Relaxed surfaces of AgCd2AlS4 (Cm)

Miller indices refer to the conventional cell with roughly a = 14.8 Å, b = 4.0 Å, c = 7.2 Å, beta = 116.5°. A slab's termination, or an adsorbate's site, needn't be the most stable one. Unless it was free, the lattice is the bulk crystal's, which may come from another functional.

A (001) slab (4 Ag, 4 Al, 8 Cd and 16 S atoms), relaxed in r2SCAN with the first 12 atoms held:
32
Lattice="7.5966 0 0 -2.0773 7.6686 0 0 0 26.6115" pbc="T T F"
S 1.418 0.384 11.518
S 0.379 4.218 11.518
S 5.119 1.387 12.466
S 4.08 5.221 12.466
Cd 5.909 3.659 13.007
Cd 4.871 7.493 13.007
Ag 2.944 0.797 13.605
Ag 1.905 4.632 13.605
S 2.285 2.677 15.185
S 1.246 6.511 15.185
S 5.893 3.654 15.618
S 4.854 7.488 15.618
Ag 0.771 4.326 8.038
Ag 5.439 7.649 8.333
S 6.87 2.169 8.762
S 6.052 5.449 8.752
S 2.802 2.855 9.08
S 1.876 6.638 9.136
Cd 4.716 1.322 9.98
Cd 3.759 5.066 10.007
Al 0.959 2.327 10.261
Al -0.02 6.16 10.263
Cd 0.153 2.1 16.513
Cd -0.885 5.933 16.513
Al 3.926 3.121 16.605
Al 2.886 6.956 16.605
S 4.493 1.217 17.867
S 3.453 5.051 17.865
Cd 2.278 0.617 18.796
Cd 1.239 4.451 18.796
S 0.409 2.168 19.02
S -0.631 6.003 19.019

A (010) slab (6 Ag, 6 Al, 12 Cd and 24 S atoms), relaxed in r2SCAN:
48
Lattice="7.1093 0 0 0.744 13.2113 0 0 0 24.3312" pbc="T T F"
S 0.876 10.473 6.623
S 5.14 7.523 6.948
S 7.186 4.377 7.142
S 4.741 0.59 7.401
Cd 5.769 9.918 7.42
Cd 5.214 2.942 7.688
Ag 7.764 12.687 7.67
Al 6.753 6.411 7.888
Cd 1.737 9.899 8.851
S 1.42 0.886 9.055
Cd 1.414 3.406 9.095
Ag 4.111 6.695 9.08
S 4.138 10.918 9.084
Al 3.492 0.039 9.159
S 3.755 4.219 9.232
S 1.207 7.197 9.321
Ag 7.09 0.011 10.96
S 0.614 10.691 10.95
S 4.522 0.629 11.193
S 7.21 4.285 11.202
Cd 5.36 9.942 11.15
Cd 4.803 3.249 11.291
Al 7.239 6.589 11.285
S 5.165 7.425 11.271
Cd 1.62 9.855 13.04
Al 4.057 13.194 13.047
S 1.238 0.819 13.06
S 1.34 7.234 13.138
S 4.028 10.89 13.129
Cd 1.433 3.337 13.181
S 3.796 4.086 13.381
Ag 3.907 6.617 13.371
S 4.39 0.591 15.01
S 7.682 10.825 15.099
S 7.321 4.312 15.247
Al 7.419 6.645 15.173
Cd 5.341 10.011 15.236
Ag 0.184 0.089 15.251
S 5.347 7.492 15.277
Cd 4.919 3.293 15.481
Al 3.571 13.017 16.444
Cd 2.031 9.548 16.643
Ag 3.838 6.081 16.661
Cd 1.842 3.313 16.911
S 1.558 7.196 16.93
S 4.003 10.983 17.189
S 1.214 0.917 17.383
S 4.059 3.867 17.708

A (11-1) slab (3 Ag, 3 Al, 6 Cd and 12 S atoms), relaxed in r2SCAN with the first 8 atoms held:
24
Lattice="7.5966 0 0 -3.5795 7.0842 0 0 0 22.6445" pbc="T T F"
S 3.638 5.001 10.667
S 1.733 1.027 10.84
Cd 5.705 3.416 10.797
Cd 0.256 6.742 10.857
S 5.721 1.053 11.909
Ag 2.112 3.291 11.932
Al -3.475 6.998 11.854
S -0.063 4.573 11.978
S -3.148 6.494 7.192
S 2.482 3.385 7.364
Cd -1.168 5.232 7.789
Cd 4.31 1.882 7.867
Ag 1.079 1.528 8.419
Al 3.003 5.3 8.392
S 0.971 6.486 8.362
S -1.116 2.881 8.455
S -2.861 6.64 14.026
S 3.018 2.736 14.298
Cd -0.558 5.164 14.383
Cd 5.149 1.227 14.495
Al 1.085 1.735 14.509
Ag 2.462 4.951 15.078
S -0.628 2.744 15.378
S 0.834 6.479 15.933

A (31-3) slab (6 Ag, 6 Al, 12 Cd and 24 S atoms), relaxed in r2SCAN with the first 16 atoms held:
48
Lattice="9.4483 0 0 0.4625 9.7132 0 0 0 24.8992" pbc="T T F"
S 3.871 2.498 11.266
Al 5.095 4.53 11.321
S 3.503 6.167 11.418
Cd 5.532 0.501 11.495
S 7.838 1.373 11.54
Ag 0.601 9.267 11.459
Cd 1.152 5.143 11.601
S 8.909 6.997 11.57
S 6.376 4.816 13.298
Al 7.6 6.848 13.354
Ag 2.644 1.871 13.492
Cd 8.038 2.819 13.527
S 6.008 8.484 13.451
S 0.895 3.691 13.573
Cd 3.657 7.461 13.634
S 1.966 9.315 13.603
S 3.481 6.675 6.966
S 3.651 2.183 7.349
S 8.079 1.442 7.423
S 8.988 7.48 7.501
Ag 4.358 4.522 7.64
Cd 5.673 0.898 7.842
Cd 1.368 5.838 7.795
Al 9.645 9.42 8.197
Cd 3.744 7.645 9.212
Al 2.612 2.188 9.303
S 1.01 3.836 9.349
S 1.582 0.076 9.425
S 6.252 4.618 9.43
Ag 7.492 6.798 9.464
S 5.902 8.787 9.479
Cd 8.058 2.885 9.566
S 8.799 7.115 15.338
Al 0.527 9.098 15.288
S 8.006 1.105 15.463
Cd 1.119 5.224 15.548
S 4.152 1.898 15.575
S 3.468 6.05 15.684
Cd 6.249 9.586 15.818
Ag 5.007 4.217 16.441
Al 2.223 1.708 16.556
Cd 3.769 7.954 17.236
S 1.735 9.487 17.219
Cd 8.279 2.863 17.371
S 1.244 3.452 17.452
Ag 6.478 6.235 17.987
S 5.961 8.569 18.053
S 6.426 3.903 18.418
